Relaxed surfaces of Sr3Ni7N4 (Immm)

Miller indices refer to the conventional cell with roughly a = 3.8 Å, b = 7.1 Å, c = 16.6 Å. A slab's termination, or an adsorbate's site, needn't be the most stable one. Unless it was free, the lattice is the bulk crystal's, which may come from another functional.

A (001) slab (16 N, 28 Ni and 12 Sr atoms), relaxed in r2SCAN:
56
Lattice="3.7728 0 0 0 14.1606 0 0 0 31.0877" pbc="T T F"
Sr 0 7.078 7.807
Sr 0 14.159 7.805
N 1.886 0.011 9.438
Ni 1.886 5.335 9.436
N 1.886 7.092 9.439
Ni 1.886 12.415 9.435
Ni 1.886 1.763 9.494
Ni 1.886 8.843 9.495
N 1.886 3.552 9.557
N 1.886 10.633 9.558
Ni 0 3.583 9.685
Ni 0 10.663 9.685
Sr 0 0.028 11.428
Ni 1.886 3.384 11.411
Sr 0 7.108 11.429
Ni 1.886 10.465 11.411
Ni 0 3.502 13.156
Ni 0 10.582 13.156
Ni 1.886 1.74 13.321
N 1.886 3.55 13.261
Ni 1.886 8.82 13.321
N 1.886 10.63 13.261
N 1.886 0 13.361
Ni 1.886 5.339 13.356
N 1.886 7.081 13.361
Ni 1.886 12.419 13.355
Sr 0 0 15.147
Sr 0 7.081 15.148
Sr 1.886 3.529 15.94
Sr 1.886 10.61 15.94
N 0 3.529 17.727
Ni 0 5.271 17.732
N 0 10.61 17.727
Ni 0 12.351 17.732
Ni 0 1.79 17.766
N 0 7.06 17.826
Ni 0 8.87 17.766
N 0 14.141 17.827
Ni 1.886 0.028 17.932
Ni 1.886 7.108 17.932
Ni 0 0.146 19.677
Sr 1.886 3.502 19.659
Ni 0 7.225 19.677
Sr 1.886 10.582 19.659
Ni 1.886 7.027 21.403
Ni 1.886 14.108 21.403
N 0 7.058 21.53
N 0 14.138 21.53
Ni 0 1.767 21.594
N 0 3.518 21.65
Ni 0 8.847 21.593
N 0 10.599 21.649
Ni 0 5.275 21.653
Ni 0 12.356 21.652
Sr 1.886 3.532 23.283
Sr 1.886 10.612 23.281

A (001) slab with O added as an adsorbate (32 N, 56 Ni, 1 O and 24 Sr atoms, net moment 1.4 μB), relaxed in r2SCAN with the first 56 atoms held:
113
Lattice="7.5455 0 0 0 14.1606 0 0 0 31.0877" pbc="T T F"
Sr 0 7.078 6.557
Sr 3.773 7.078 6.557
Sr 0 14.159 6.555
Sr 3.773 14.159 6.555
N 1.886 0.011 8.188
N 5.659 0.011 8.188
Ni 1.886 1.763 8.244
Ni 5.659 1.763 8.244
Ni 1.886 5.335 8.186
Ni 5.659 5.335 8.186
N 1.886 7.092 8.189
N 5.659 7.092 8.189
Ni 1.886 8.843 8.245
Ni 5.659 8.843 8.245
Ni 1.886 12.415 8.185
Ni 5.659 12.415 8.185
N 1.886 3.552 8.307
N 5.659 3.552 8.307
N 1.886 10.633 8.308
N 5.659 10.633 8.308
Ni 0 3.583 8.435
Ni 3.773 3.583 8.435
Ni 0 10.663 8.435
Ni 3.773 10.663 8.435
Sr 0 0.028 10.178
Sr 3.773 0.028 10.178
Ni 1.886 3.384 10.161
Ni 5.659 3.384 10.161
Sr 0 7.108 10.179
Sr 3.773 7.108 10.179
Ni 1.886 10.465 10.161
Ni 5.659 10.465 10.161
Ni 0 3.502 11.906
Ni 3.773 3.502 11.906
Ni 0 10.582 11.906
Ni 3.773 10.582 11.906
N 1.886 3.55 12.011
N 5.659 3.55 12.011
N 1.886 10.63 12.011
N 5.659 10.63 12.011
N 1.886 0 12.111
N 5.659 0 12.111
Ni 1.886 1.74 12.071
Ni 5.659 1.74 12.071
Ni 1.886 5.339 12.106
Ni 5.659 5.339 12.106
N 1.886 7.081 12.111
N 5.659 7.081 12.111
Ni 1.886 8.82 12.071
Ni 5.659 8.82 12.071
Ni 1.886 12.419 12.105
Ni 5.659 12.419 12.105
Sr 0 0 13.897
Sr 3.773 0 13.897
Sr 0 7.081 13.898
Sr 3.773 7.081 13.898
Sr 1.884 3.534 14.697
Sr 5.664 3.533 14.697
Sr 1.889 10.617 14.684
Sr 5.659 10.615 14.684
Ni 0.003 1.796 16.518
Ni 3.773 1.797 16.509
N 0.001 3.532 16.493
N 3.774 3.534 16.475
Ni 0 5.27 16.496
Ni 3.776 5.272 16.49
Ni 0.003 8.871 16.504
Ni 3.773 8.871 16.511
N 0.001 10.612 16.465
N 3.774 10.613 16.471
Ni 0 12.354 16.485
Ni 3.776 12.357 16.486
N 0.001 7.064 16.567
N 3.774 7.064 16.574
N 0.001 14.145 16.564
N 3.774 14.146 16.588
Ni 1.889 0.037 16.68
Ni 5.659 0.039 16.682
Ni 1.888 7.105 16.682
Ni 5.66 7.107 16.682
Ni 0.003 0.111 18.417
Ni 3.772 0.184 18.438
Sr 1.903 3.514 18.448
Sr 5.646 3.5 18.448
Ni 0.003 7.198 18.421
Ni 3.773 7.164 18.432
Sr 1.886 10.587 18.38
Sr 5.662 10.574 18.38
Ni 1.888 6.974 20.143
Ni 5.66 6.992 20.144
Ni 1.888 0.008 20.178
Ni 5.66 0.026 20.178
N 0.001 0.003 20.281
N 3.774 0.012 20.295
Ni 0.008 1.798 20.262
N 0.002 3.526 20.323
Ni 7.54 5.258 20.293
N 3.774 7.047 20.292
N 0.002 7.053 20.277
Ni 0.01 8.843 20.35
Ni 3.766 8.84 20.348
Ni 3.767 1.809 20.368
Ni 3.782 5.254 20.407
N 0.002 10.608 20.362
N 3.774 10.61 20.354
Ni 3.782 12.379 20.387
Ni 7.539 12.374 20.387
N 3.774 3.53 20.458
Sr 5.659 10.595 21.951
Sr 1.889 10.658 21.952
Sr 5.811 3.487 22.337
Sr 1.739 3.564 22.336
O 0.001 3.524 23.625

A (001) slab with O added as an adsorbate (32 N, 56 Ni, 1 O and 24 Sr atoms, net moment 0.5 μB), relaxed in r2SCAN with the first 56 atoms held:
113
Lattice="7.5455 0 0 0 14.1606 0 0 0 31.0877" pbc="T T F"
Sr 0 7.078 6.557
Sr 3.773 7.078 6.557
Sr 0 14.159 6.555
Sr 3.773 14.159 6.555
N 1.886 0.011 8.188
N 5.659 0.011 8.188
Ni 1.886 1.763 8.244
Ni 5.659 1.763 8.244
Ni 1.886 5.335 8.186
Ni 5.659 5.335 8.186
N 1.886 7.092 8.189
N 5.659 7.092 8.189
Ni 1.886 8.843 8.245
Ni 5.659 8.843 8.245
Ni 1.886 12.415 8.185
Ni 5.659 12.415 8.185
N 1.886 3.552 8.307
N 5.659 3.552 8.307
N 1.886 10.633 8.308
N 5.659 10.633 8.308
Ni 0 3.583 8.435
Ni 3.773 3.583 8.435
Ni 0 10.663 8.435
Ni 3.773 10.663 8.435
Sr 0 0.028 10.178
Sr 3.773 0.028 10.178
Ni 1.886 3.384 10.161
Ni 5.659 3.384 10.161
Sr 0 7.108 10.179
Sr 3.773 7.108 10.179
Ni 1.886 10.465 10.161
Ni 5.659 10.465 10.161
Ni 0 3.502 11.906
Ni 3.773 3.502 11.906
Ni 0 10.582 11.906
Ni 3.773 10.582 11.906
N 1.886 3.55 12.011
N 5.659 3.55 12.011
N 1.886 10.63 12.011
N 5.659 10.63 12.011
N 1.886 0 12.111
N 5.659 0 12.111
Ni 1.886 1.74 12.071
Ni 5.659 1.74 12.071
Ni 1.886 5.339 12.106
Ni 5.659 5.339 12.106
N 1.886 7.081 12.111
N 5.659 7.081 12.111
Ni 1.886 8.82 12.071
Ni 5.659 8.82 12.071
Ni 1.886 12.419 12.105
Ni 5.659 12.419 12.105
Sr 0 0 13.897
Sr 3.773 0 13.897
Sr 0 7.081 13.898
Sr 3.773 7.081 13.898
Sr 1.888 3.539 14.682
Sr 5.658 3.539 14.682
Sr 1.886 10.616 14.693
Sr 5.66 10.616 14.693
Ni 0 1.797 16.491
Ni 3.773 1.784 16.494
N 0 3.533 16.451
N 3.773 3.522 16.462
Ni 0 5.271 16.485
Ni 3.773 5.262 16.485
Ni 0 8.871 16.511
Ni 3.773 8.862 16.512
N 0 10.615 16.483
N 3.773 10.602 16.477
Ni 3.773 12.346 16.49
Ni 0 12.36 16.507
N 0 7.064 16.575
N 3.773 7.052 16.579
N 0 14.149 16.61
N 3.773 14.136 16.566
Ni 1.883 0.045 16.699
Ni 5.662 0.045 16.699
Ni 1.886 7.103 16.681
Ni 5.659 7.103 16.681
Ni 3.773 0.123 18.414
Sr 1.888 3.44 18.411
Sr 5.657 3.44 18.411
Ni 0 7.191 18.431
Ni 3.773 7.206 18.43
Sr 1.891 10.552 18.41
Sr 5.655 10.552 18.41
Ni 0 0.26 18.457
Ni 1.89 14.058 20.105
Ni 5.655 14.058 20.105
N 0 3.557 20.225
Ni 1.89 7.03 20.151
Ni 5.656 7.03 20.151
Ni 3.773 1.748 20.328
Ni 0 5.282 20.253
N 3.773 7.028 20.284
N 0 7.077 20.296
N 0 14.14 20.273
N 3.773 14.119 20.268
N 3.773 3.487 20.387
Ni 3.773 5.234 20.373
Ni 3.773 8.823 20.357
Ni 0 8.856 20.372
N 0 10.606 20.394
N 3.773 10.575 20.402
Ni 3.773 12.334 20.383
Ni 0 12.357 20.357
Ni 0 1.756 20.554
Sr 1.886 10.651 22.034
Sr 5.659 10.651 22.034
Sr 1.797 3.428 22.104
Sr 5.749 3.428 22.104
O 0 2.133 22.509

A (001) slab with O2H added as an adsorbate (1 H, 32 N, 56 Ni, 2 O and 24 Sr atoms, net moment 1.3 μB), relaxed in r2SCAN with the first 56 atoms held:
115
Lattice="7.5455 0 0 0 14.1606 0 0 0 31.0877" pbc="T T F"
Sr 0 7.078 6.557
Sr 3.773 7.078 6.557
Sr 0 14.159 6.555
Sr 3.773 14.159 6.555
N 1.886 0.011 8.188
N 5.659 0.011 8.188
Ni 1.886 1.763 8.244
Ni 5.659 1.763 8.244
Ni 1.886 5.335 8.186
Ni 5.659 5.335 8.186
N 1.886 7.092 8.189
N 5.659 7.092 8.189
Ni 1.886 8.843 8.245
Ni 5.659 8.843 8.245
Ni 1.886 12.415 8.185
Ni 5.659 12.415 8.185
N 1.886 3.552 8.307
N 5.659 3.552 8.307
N 1.886 10.633 8.308
N 5.659 10.633 8.308
Ni 0 3.583 8.435
Ni 3.773 3.583 8.435
Ni 0 10.663 8.435
Ni 3.773 10.663 8.435
Sr 0 0.028 10.178
Sr 3.773 0.028 10.178
Ni 1.886 3.384 10.161
Ni 5.659 3.384 10.161
Sr 0 7.108 10.179
Sr 3.773 7.108 10.179
Ni 1.886 10.465 10.161
Ni 5.659 10.465 10.161
Ni 0 3.502 11.906
Ni 3.773 3.502 11.906
Ni 0 10.582 11.906
Ni 3.773 10.582 11.906
N 1.886 3.55 12.011
N 5.659 3.55 12.011
N 1.886 10.63 12.011
N 5.659 10.63 12.011
N 1.886 0 12.111
N 5.659 0 12.111
Ni 1.886 1.74 12.071
Ni 5.659 1.74 12.071
Ni 1.886 5.339 12.106
Ni 5.659 5.339 12.106
N 1.886 7.081 12.111
N 5.659 7.081 12.111
Ni 1.886 8.82 12.071
Ni 5.659 8.82 12.071
Ni 1.886 12.419 12.105
Ni 5.659 12.419 12.105
Sr 0 0 13.897
Sr 3.773 0 13.897
Sr 0 7.081 13.898
Sr 3.773 7.081 13.898
Sr 1.883 3.536 14.693
Sr 5.663 3.536 14.693
Sr 1.888 10.617 14.69
Sr 5.658 10.617 14.69
Ni 0 1.787 16.517
Ni 3.773 1.789 16.509
N 0 3.525 16.491
N 3.773 3.528 16.469
Ni 0 5.266 16.493
Ni 3.773 5.269 16.483
Ni 0 8.867 16.509
Ni 3.773 8.868 16.516
N 0 10.605 16.475
N 3.773 10.608 16.479
Ni 0 12.346 16.485
Ni 3.773 12.35 16.487
N 0 7.057 16.568
N 3.773 7.058 16.576
N 0 14.137 16.559
N 3.773 14.139 16.588
Ni 1.888 0.025 16.677
Ni 5.658 0.025 16.677
Ni 1.887 7.106 16.688
Ni 5.659 7.106 16.688
Ni 0 0.096 18.411
Ni 3.773 0.178 18.435
Sr 1.903 3.501 18.428
Sr 5.643 3.501 18.428
Ni 0 7.216 18.418
Ni 3.773 7.194 18.428
Sr 1.884 10.574 18.41
Sr 5.661 10.574 18.41
Ni 1.887 6.996 20.129
Ni 5.658 6.996 20.129
Ni 1.886 14.13 20.152
Ni 5.659 14.13 20.152
Ni 0 1.767 20.256
N 0 3.511 20.329
Ni 0 5.262 20.311
N 0 7.049 20.269
N 3.773 7.04 20.282
Ni 0 8.837 20.342
Ni 3.773 8.832 20.334
N 0 14.136 20.268
N 3.773 14.142 20.284
Ni 3.773 1.774 20.392
N 0 10.592 20.401
N 3.773 10.591 20.393
Ni 0 12.352 20.395
Ni 3.773 12.355 20.393
N 3.773 3.514 20.484
Ni 3.773 5.257 20.452
Sr 1.888 10.602 22.031
Sr 5.657 10.602 22.031
Sr 1.772 3.51 22.141
Sr 5.774 3.51 22.141
O 0 2.434 23.754
O 0 3.927 23.818
H 0 2.2 24.689

A (001) slab with C added as an adsorbate (1 C, 32 N, 56 Ni and 24 Sr atoms, net moment 5.1 μB), relaxed in r2SCAN with the first 56 atoms held:
113
Lattice="7.5455 0 0 0 14.1606 0 0 0 31.0877" pbc="T T F"
Sr 0 7.078 6.557
Sr 3.773 7.078 6.557
Sr 0 14.159 6.555
Sr 3.773 14.159 6.555
N 1.886 0.011 8.188
N 5.659 0.011 8.188
Ni 1.886 1.763 8.244
Ni 5.659 1.763 8.244
Ni 1.886 5.335 8.186
Ni 5.659 5.335 8.186
N 1.886 7.092 8.189
N 5.659 7.092 8.189
Ni 1.886 8.843 8.245
Ni 5.659 8.843 8.245
Ni 1.886 12.415 8.185
Ni 5.659 12.415 8.185
N 1.886 3.552 8.307
N 5.659 3.552 8.307
N 1.886 10.633 8.308
N 5.659 10.633 8.308
Ni 0 3.583 8.435
Ni 3.773 3.583 8.435
Ni 0 10.663 8.435
Ni 3.773 10.663 8.435
Sr 0 0.028 10.178
Sr 3.773 0.028 10.178
Ni 1.886 3.384 10.161
Ni 5.659 3.384 10.161
Sr 0 7.108 10.179
Sr 3.773 7.108 10.179
Ni 1.886 10.465 10.161
Ni 5.659 10.465 10.161
Ni 0 3.502 11.906
Ni 3.773 3.502 11.906
Ni 0 10.582 11.906
Ni 3.773 10.582 11.906
N 1.886 3.55 12.011
N 5.659 3.55 12.011
N 1.886 10.63 12.011
N 5.659 10.63 12.011
N 1.886 0 12.111
N 5.659 0 12.111
Ni 1.886 1.74 12.071
Ni 5.659 1.74 12.071
Ni 1.886 5.339 12.106
Ni 5.659 5.339 12.106
N 1.886 7.081 12.111
N 5.659 7.081 12.111
Ni 1.886 8.82 12.071
Ni 5.659 8.82 12.071
Ni 1.886 12.419 12.105
Ni 5.659 12.419 12.105
Sr 0 0 13.897
Sr 3.773 0 13.897
Sr 0 7.081 13.898
Sr 3.773 7.081 13.898
Sr 1.886 3.523 14.699
Sr 5.659 3.555 14.701
Sr 1.886 10.609 14.684
Sr 5.659 10.619 14.688
Ni 3.797 1.788 16.531
Ni 7.521 1.788 16.531
N 0.005 3.531 16.493
N 3.767 3.531 16.493
Ni 0.035 5.277 16.486
Ni 3.737 5.277 16.486
Ni 0.001 8.874 16.52
Ni 3.772 8.874 16.52
N 0.003 10.608 16.481
N 3.77 10.608 16.481
Ni 0.009 12.344 16.481
Ni 3.764 12.344 16.481
Ni 5.659 7.025 16.614
N 0.007 7.069 16.581
N 3.766 7.069 16.581
N 3.775 14.137 16.564
N 7.543 14.137 16.564
Ni 1.886 0 16.693
Ni 1.886 7.135 16.67
Ni 5.659 14.125 16.675
Ni 3.783 0.145 18.412
Ni 7.535 0.145 18.412
Sr 1.886 3.395 18.419
Sr 5.659 3.672 18.416
Ni 3.949 7.209 18.416
Ni 7.369 7.209 18.416
Sr 1.886 10.566 18.432
Sr 5.659 10.612 18.429
Ni 5.659 6.878 20.139
Ni 5.659 14 20.148
Ni 1.886 14.087 20.111
N 3.815 7.022 20.227
N 7.503 7.022 20.227
N 3.775 14.083 20.246
N 7.543 14.083 20.246
Ni 3.969 1.709 20.302
Ni 7.349 1.709 20.302
Ni 3.803 8.8 20.334
Ni 7.516 8.8 20.334
N 0.008 10.559 20.432
N 3.764 10.559 20.432
Ni 0.059 12.313 20.438
Ni 3.714 12.313 20.438
N 3.837 3.448 20.45
N 7.482 3.448 20.45
Ni 1.886 6.983 20.545
Ni 0.277 5.233 20.581
Ni 3.495 5.233 20.581
C 1.886 5.394 21.419
Sr 1.886 2.895 21.993
Sr 5.659 3.913 22.042
Sr 1.886 10.356 22.072
Sr 5.659 10.711 22.062

A (001) slab (32 N, 56 Ni and 24 Sr atoms), relaxed in r2SCAN with the first 56 atoms held:
112
Lattice="7.5455 0 0 0 14.1606 0 0 0 31.0877" pbc="T T F"
Sr 0 7.078 6.557
Sr 3.773 7.078 6.557
Sr 0 14.159 6.555
Sr 3.773 14.159 6.555
N 1.886 0.011 8.188
N 5.659 0.011 8.188
Ni 1.886 1.763 8.244
Ni 5.659 1.763 8.244
Ni 1.886 5.335 8.186
Ni 5.659 5.335 8.186
N 1.886 7.092 8.189
N 5.659 7.092 8.189
Ni 1.886 8.843 8.245
Ni 5.659 8.843 8.245
Ni 1.886 12.415 8.185
Ni 5.659 12.415 8.185
N 1.886 3.552 8.307
N 5.659 3.552 8.307
N 1.886 10.633 8.308
N 5.659 10.633 8.308
Ni 0 3.583 8.435
Ni 3.773 3.583 8.435
Ni 0 10.663 8.435
Ni 3.773 10.663 8.435
Sr 0 0.028 10.178
Sr 3.773 0.028 10.178
Ni 1.886 3.384 10.161
Ni 5.659 3.384 10.161
Sr 0 7.108 10.179
Sr 3.773 7.108 10.179
Ni 1.886 10.465 10.161
Ni 5.659 10.465 10.161
Ni 0 3.502 11.906
Ni 3.773 3.502 11.906
Ni 0 10.582 11.906
Ni 3.773 10.582 11.906
N 1.886 3.55 12.011
N 5.659 3.55 12.011
N 1.886 10.63 12.011
N 5.659 10.63 12.011
N 1.886 0 12.111
N 5.659 0 12.111
Ni 1.886 1.74 12.071
Ni 5.659 1.74 12.071
Ni 1.886 5.339 12.106
Ni 5.659 5.339 12.106
N 1.886 7.081 12.111
N 5.659 7.081 12.111
Ni 1.886 8.82 12.071
Ni 5.659 8.82 12.071
Ni 1.886 12.419 12.105
Ni 5.659 12.419 12.105
Sr 0 0 13.897
Sr 3.773 0 13.897
Sr 0 7.081 13.898
Sr 3.773 7.081 13.898
Sr 1.886 3.531 14.69
Sr 5.659 3.536 14.69
Sr 1.886 10.612 14.69
Sr 5.659 10.616 14.69
Ni 3.776 1.794 16.514
Ni 7.542 1.794 16.514
N 0 3.533 16.477
N 3.772 3.533 16.477
Ni 0.004 5.274 16.486
Ni 3.769 5.274 16.486
Ni 3.777 8.874 16.513
Ni 7.542 8.874 16.513
N 0 10.613 16.477
N 3.773 10.613 16.477
Ni 0.004 12.354 16.485
Ni 3.768 12.354 16.485
N 0 7.065 16.575
N 3.773 7.065 16.575
N 0 14.145 16.575
N 3.773 14.145 16.575
Ni 1.886 0.031 16.682
Ni 5.659 0.025 16.683
Ni 1.886 7.113 16.683
Ni 5.659 7.104 16.683
Ni 3.777 0.135 18.427
Ni 7.542 0.135 18.427
Sr 1.886 3.491 18.408
Sr 5.659 3.524 18.408
Ni 3.777 7.215 18.428
Ni 7.541 7.215 18.428
Sr 1.886 10.569 18.408
Sr 5.659 10.605 18.407
Ni 5.659 7.009 20.156
Ni 1.886 7.063 20.156
Ni 1.886 14.143 20.155
Ni 5.659 14.09 20.155
Ni 3.791 1.775 20.344
Ni 7.527 1.775 20.344
N 0 7.068 20.282
N 3.773 7.068 20.282
Ni 3.791 8.855 20.344
Ni 7.528 8.855 20.344
N 0 14.148 20.282
N 3.773 14.148 20.282
N 3.774 3.527 20.396
N 7.544 3.527 20.396
Ni 0.018 5.284 20.396
Ni 3.755 5.284 20.396
N 0 10.607 20.395
N 3.773 10.607 20.395
Ni 0.019 12.364 20.395
Ni 3.754 12.364 20.395
Sr 1.886 3.464 22.028
Sr 5.659 3.614 22.03
Sr 1.886 10.546 22.027
Sr 5.659 10.696 22.029
